Relaxed structures from a DFT study of Hg on Si's site in SiO2 (P3221)

They can include metastable forms and reference structures, such as a clean host or a free molecule. Learned potentials proposed many of the starting structures, and made any amorphous part.

A periodic cell (HgO96Si47), relaxed in HSE06:
144
Lattice="-12.2981 4.2602 0 -2.4596 -12.7805 0 7.3788 4.2602 10.8321" pbc="T T T"
O -4.465 -10.68 0.034
Si -3.602 -6.329 0.02
Si -11.046 -2.055 0.037
Si -8.543 2.252 0.003
Si -1.238 -1.959 0.095
O -11.77 -5.898 0.443
O -7.007 -6.044 0.625
O -2.154 -6.075 0.664
O -9.612 -1.768 0.703
O -4.645 -1.81 0.718
O -7.094 2.481 0.658
O -12.057 2.575 0.674
O -4.585 1.866 1.04
O -9.448 -6.808 1.139
O -7.127 -2.539 1.094
O -9.583 1.803 1.149
O -4.579 -6.835 1.199
O -12.043 -2.617 1.184
O -1.827 -10.274 1.254
O -2.186 -2.394 1.327
Si -10.924 -6.48 1.697
Hg -3.636 -10.742 1.804
Si -6.045 -6.57 1.804
Si -8.54 -2.248 1.804
Si -6.021 2.001 1.757
Si -11.028 2.061 1.804
Si -1.181 -6.564 1.852
Si -3.683 -2.3 1.912
O -11.591 -7.824 2.281
O -6.548 -7.972 2.41
O -6.469 0.601 2.425
O -2.484 0.703 2.354
O -4.137 -3.742 2.47
O -8.995 -3.617 2.515
O 0.771 -3.579 2.459
O -1.782 -7.875 2.57
O -10.867 -5.402 2.891
O -8.42 -1.08 2.905
O 1.339 -1.051 2.934
O -5.96 3.089 2.945
O -6.019 -5.474 2.984
O -1.061 -5.395 2.951
O -3.764 -1.277 3.166
Si -9.983 4.353 3.513
O -3.275 -9.992 3.574
Si -7.475 -8.565 3.589
Si -9.964 -4.284 3.614
Si -5.081 -4.342 3.636
Si -0.137 -4.255 3.606
Si -7.453 0.019 3.571
Si -2.891 -0.039 3.733
Si -2.5 -8.574 3.831
O -8.38 -7.4 4.224
O -10.93 -3.165 4.245
O -8.346 1.2 4.205
O 1.426 1.229 4.214
O -5.999 -3.18 4.262
O -1.083 -3.146 4.281
O -3.57 -7.529 4.437
O -1.681 -0.615 4.637
O -3.764 0.968 4.616
O -8.994 3.715 4.608
O 0.82 -4.902 4.729
O -6.597 -0.668 4.747
O -4.066 3.589 4.729
O -4.179 -4.986 4.802
O -9.079 -4.948 4.79
O -1.41 -9 4.946
Si -8.494 2.361 5.313
Si -8.497 -6.315 5.409
Si 1.301 -6.29 5.388
Si -6.09 -2.044 5.404
Si -1.177 -1.965 5.372
Si 1.387 2.276 5.441
Si -3.659 -6.33 5.513
Si -3.65 2.272 5.552
O -9.543 -1.814 6.034
O 0.266 -1.673 6.023
O -7.069 2.711 5.982
O -7.061 -6.034 6.08
O -2.193 -6.033 6.097
O -4.657 -1.765 6.076
O 2.856 2.355 6.072
O -2.17 2.485 6.129
O 2.753 -2.38 6.443
O 0.285 -6.764 6.542
O -2.19 -2.448 6.533
O 0.325 1.778 6.549
O -7.097 -2.561 6.554
O -6.998 5.885 6.566
O -4.647 -6.769 6.713
O -4.651 2.016 6.779
Si 1.308 -2.207 7.133
Si -1.15 -6.526 7.221
Si -8.546 -2.299 7.203
Si -3.629 -2.234 7.221
Si 3.851 1.852 7.22
Si -1.114 1.992 7.238
Si -6.181 2.187 7.22
Si -6.12 -6.495 7.308
O 0.809 -3.62 7.729
O -6.799 0.777 7.661
O -1.662 -7.888 7.899
O 3.218 -7.912 7.892
O -4.164 -3.587 7.909
O 3.323 0.483 7.875
O -1.611 0.606 7.887
O -4.233 4.947 7.998
O -1.056 -5.377 8.344
O 3.853 -5.398 8.312
O -6.062 -5.327 8.419
O 1.378 -1.161 8.361
O -3.521 -1.109 8.365
O 3.911 2.967 8.367
O -1.035 3.098 8.406
O -6.191 3.217 8.458
Si -0.066 -4.256 8.928
Si -7.521 0.038 8.888
Si 2.255 -8.583 9
Si 2.34 -0.059 9.032
Si -2.563 -0.007 9.037
Si -5.088 -4.223 9.07
Si -0.121 4.25 9.053
Si -5.175 4.277 9.127
O 1.121 -7.538 9.495
O -0.97 -3.133 9.639
O 3.846 -3.204 9.712
O -3.5 1.12 9.694
O 1.447 1.129 9.651
O -1.082 5.359 9.712
O -6.005 -3.112 9.805
O -6.333 -0.516 9.822
O -6.099 5.386 9.832
O 0.927 -4.932 10.004
O -4.112 -4.895 10.16
O -1.625 -0.654 10.179
O 3.221 -0.703 10.217
O -4.244 3.568 10.236
O 0.828 3.624 10.196
O 5.602 3.64 10.226
Si 1.297 -6.382 10.61
Si -5.899 -1.775 10.708
Si -1.077 -2.03 10.805
Si 1.314 2.227 10.827

A periodic cell (HgO96Si47, charge -1, net moment 1 μB), relaxed in HSE06:
144
Lattice="-12.2981 4.2602 0 -2.4596 -12.7805 0 7.3788 4.2602 10.8321" pbc="T T T"
Si -5.99 -10.525 0.021
Si -8.464 -6.285 0.043
Hg -13.624 -6.03 0.041
Si -10.996 -2.035 0.007
Si -6.087 -1.996 0.009
Si -8.575 2.314 0.009
O -6.992 -6.001 0.641
O -2.142 -6.004 0.624
O -12.013 2.419 0.618
O -7.105 2.552 0.634
O -4.533 -10.387 0.697
O -11.623 -5.601 0.697
O -4.64 -1.784 0.682
O -9.562 -1.73 0.68
O -4.616 1.833 1.14
O -4.565 -6.767 1.169
O -11.993 -2.519 1.173
O -7.101 -2.502 1.152
O -2.181 -2.5 1.178
O -9.543 1.757 1.179
O -9.397 -6.795 1.253
O -2.139 -11.4 1.517
Si -6.022 -6.532 1.809
Si -1.157 -6.54 1.783
Si -10.88 -6.413 1.828
Si -3.637 -2.306 1.834
Si -8.541 -2.231 1.821
Si -11.01 1.998 1.8
Si -6.078 2.055 1.774
Si -3.605 -10.921 1.931
O -11.606 -7.781 2.318
O -6.559 -7.916 2.428
O -1.712 -7.933 2.382
O -6.573 0.662 2.415
O -4.114 -3.714 2.456
O -9.033 -3.611 2.481
O 0.787 -3.635 2.484
O -1.858 0.572 2.57
O 1.329 -1.103 2.912
O -6.011 3.16 2.946
O -3.563 -9.704 3.015
O -5.973 -5.446 3.002
O -1.073 -5.44 2.966
O -3.637 -1.238 3.043
O -8.436 -1.097 2.964
O -10.727 -5.512 3.178
Si -10.048 4.351 3.478
Si -7.508 -8.506 3.593
Si -2.606 -8.546 3.583
Si -5.044 -4.301 3.641
Si -0.151 -4.29 3.618
Si -7.476 0.034 3.596
Si -9.877 -4.261 3.692
Si -2.744 -0.084 3.722
O -3.497 -7.367 4.218
O -8.404 -7.346 4.253
O -1.104 -3.168 4.27
O -10.841 -3.137 4.32
O -5.962 -3.138 4.259
O -8.375 1.181 4.272
O 1.33 1.158 4.256
O -3.679 1.046 4.376
O -9.064 3.715 4.588
O -1.641 -9.111 4.748
O -6.517 -0.627 4.708
O -4.107 3.616 4.728
O -4.141 -4.92 4.828
O 0.782 -4.908 4.779
O -8.871 -4.801 4.835
O -1.795 -0.706 4.864
Si -8.525 2.401 5.318
Si -3.599 -6.313 5.431
Si -8.47 -6.244 5.428
Si -6.052 -2.002 5.403
Si -3.671 2.246 5.45
Si 1.297 2.278 5.405
Si 1.329 -6.263 5.454
Si -1.215 -2.083 5.459
O -7.088 2.832 5.926
O -7.018 -6.089 6.092
O -2.169 -6.033 6.114
O -4.618 -1.779 6.099
O 0.233 -1.785 6.087
O -9.55 -1.702 6.142
O -2.217 2.448 6.104
O 2.747 2.496 6.063
O -4.597 -6.93 6.538
O -7.101 -2.477 6.522
O 2.754 -2.333 6.48
O -7.071 6.064 6.55
O 0.299 -6.788 6.577
O -2.199 -2.647 6.602
O 0.277 1.816 6.565
O -4.722 1.856 6.601
Si -6.216 2.156 7.103
Si -6.033 -6.671 7.222
Si 1.321 -2.207 7.195
Si -1.167 2.007 7.248
Si 3.775 2.023 7.207
Si -1.131 -6.512 7.253
Si -3.636 -2.319 7.267
Si -8.508 -2.244 7.258
O -7.007 0.809 7.448
O -4.181 4.745 7.829
O -1.654 -7.876 7.922
O -4.207 -3.663 7.923
O -9.053 -3.631 7.863
O 0.888 -3.604 7.875
O -1.612 0.616 7.915
O 3.28 0.643 7.875
O -5.896 -5.625 8.414
O -0.979 -5.379 8.389
O 3.898 -5.411 8.438
O -3.463 -1.171 8.378
O 1.381 -1.087 8.353
O -6.128 3.103 8.407
O 3.834 3.145 8.362
O -1.092 3.156 8.384
Si -7.5 0.136 8.831
Si 2.328 -8.521 9.026
Si -5.207 -4.304 9.038
Si -0.029 -4.251 9.039
Si 2.329 0.025 9.023
Si -5.123 4.202 9.027
Si -2.555 -0.039 9.061
Si -0.161 4.288 9.055
O -6.415 -3.343 9.423
O 3.825 -3.109 9.645
O -6.168 -0.175 9.65
O 1.403 -7.39 9.697
O -0.982 -3.151 9.72
O -3.459 1.132 9.679
O 1.395 1.17 9.663
O -6.033 5.367 9.664
O -1.087 5.445 9.683
O 0.941 -4.875 10.169
O -4.24 -4.833 10.243
O -1.603 -0.661 10.201
O 3.238 -0.616 10.189
O -4.187 3.582 10.18
O 0.762 3.649 10.216
O 5.685 3.596 10.183
Si 3.783 -2.002 10.81
Si 6.202 2.224 10.828

A periodic cell (HgO96Si47, charge -2), relaxed in HSE06:
144
Lattice="-12.2981 4.2602 0 -2.4596 -12.7805 0 7.3788 4.2602 10.8321" pbc="T T T"
Si -3.59 -6.294 0.033
Si -13.139 -6.163 0.015
Si -8.446 -6.217 0.005
Si -11.042 -2.041 0.015
Si -1.281 -2.01 0.086
O -4.512 -10.161 0.254
O -11.538 -5.971 0.329
O -6.955 -5.995 0.574
O -2.14 -5.999 0.664
O -9.607 -1.755 0.686
O -4.675 -1.737 0.732
O -7.094 2.422 0.652
O -12.115 2.511 0.711
O -7.136 -2.501 1.102
O -9.606 1.769 1.107
O -4.562 1.859 1.128
O -4.576 -6.737 1.224
O -12.039 -2.6 1.151
O -2.274 -2.592 1.22
O -9.318 -6.714 1.269
O -1.361 -10.814 1.436
Si -10.858 -6.471 1.716
Hg -3.331 -11.269 1.804
Si -1.186 -6.579 1.835
Si -6.057 -6.549 1.805
Si -8.552 -2.229 1.804
Si -6.007 1.997 1.774
Si -11.026 2.057 1.804
Si -3.724 -2.352 1.892
O -2.247 0.031 2.174
O -4.284 -3.808 2.34
O -6.635 -7.926 2.384
O -11.376 -7.847 2.387
O -1.789 -7.9 2.48
O -9.024 -3.592 2.505
O 0.811 -3.577 2.501
O -6.486 0.605 2.457
O -10.915 -5.341 2.877
O -8.433 -1.079 2.924
O 1.423 -1.034 2.897
O -6.032 3.113 2.945
O -6.087 -5.495 3.036
O -1.01 -5.426 2.957
O -3.816 -1.513 3.279
O -3.702 -9.693 3.354
Si -9.916 4.364 3.522
Si -7.511 -8.559 3.576
Si -9.985 -4.26 3.612
Si -5.149 -4.314 3.604
Si -0.119 -4.27 3.617
Si -2.848 -0.223 3.594
Si -7.468 0.022 3.594
Si -2.706 -8.556 3.682
O -6.068 -3.142 4.221
O -8.399 1.179 4.214
O 1.468 1.22 4.219
O -8.416 -7.427 4.286
O -3.525 -7.281 4.298
O -1.083 -3.167 4.273
O -10.905 -3.138 4.305
O -3.674 0.992 4.282
O -1.766 -0.666 4.74
O -4.113 3.569 4.706
O -9.013 3.681 4.685
O -1.59 -9.015 4.817
O -9.066 -4.938 4.75
O 0.839 -4.882 4.762
O -4.206 -4.828 4.807
O -6.617 -0.648 4.788
Si -8.526 -6.297 5.421
Si 1.308 -6.261 5.445
Si -3.643 -6.2 5.447
Si -6.101 -2.044 5.405
Si -1.194 -2.008 5.39
Si -3.632 2.181 5.362
Si -8.534 2.306 5.361
Si 1.325 2.336 5.373
O 0.253 -1.71 6.032
O -7.094 -6.018 6.1
O -2.193 -5.919 6.084
O -9.552 -1.773 6.124
O -4.668 -1.799 6.096
O -2.21 2.4 6.07
O -7.115 2.542 6.075
O 2.776 2.511 6.065
O -7.112 -2.58 6.543
O 2.709 -2.458 6.476
O 0.307 1.776 6.506
O -4.632 -6.703 6.631
O 0.262 -6.707 6.581
O -2.176 -2.532 6.556
O -4.658 1.791 6.557
O -7.078 6.002 6.58
Si -1.192 -6.454 7.221
Si -3.612 -2.263 7.221
Si 1.275 -2.225 7.167
Si -6.095 2.038 7.22
Si -1.138 1.979 7.178
Si 3.765 2.001 7.22
Si -6.087 -6.476 7.275
Si -8.523 -2.284 7.262
O 0.745 -3.6 7.812
O 3.23 -7.897 7.936
O -1.699 -7.839 7.861
O -4.098 -3.64 7.887
O -1.586 0.61 7.9
O 3.262 0.611 7.862
O -6.6 0.671 7.883
O -4.143 4.946 7.966
O -3.485 -1.115 8.345
O 1.381 -1.124 8.34
O -1.066 3.128 8.316
O 3.946 -5.405 8.37
O -6.024 -5.332 8.409
O -1.154 -5.319 8.356
O 3.817 3.114 8.374
O -6.021 3.174 8.364
Si -0.186 -4.204 8.995
Si -2.557 0.003 9.036
Si 2.338 -0.023 9.02
Si -0.15 4.258 8.995
Si 2.234 -8.498 9.067
Si -5.042 -4.229 9.052
Si -7.451 -0.022 9.078
Si -5.108 4.284 9.079
O 1.224 -7.389 9.623
O -1.093 -3.03 9.633
O 3.886 -3.172 9.734
O -5.919 -3.063 9.702
O -3.508 1.148 9.653
O 1.431 1.124 9.69
O -1.11 5.354 9.678
O -6.06 5.387 9.754
O 0.69 -4.847 10.144
O 0.791 3.616 10.137
O -4.095 -4.904 10.168
O 3.261 -0.684 10.155
O -6.4 -0.581 10.158
O -1.624 -0.574 10.221
O -4.201 3.604 10.227
O 5.588 3.599 10.221
Si 1.385 -6.195 10.759
Si 1.303 2.258 10.828
Si -1.162 6.489 10.824
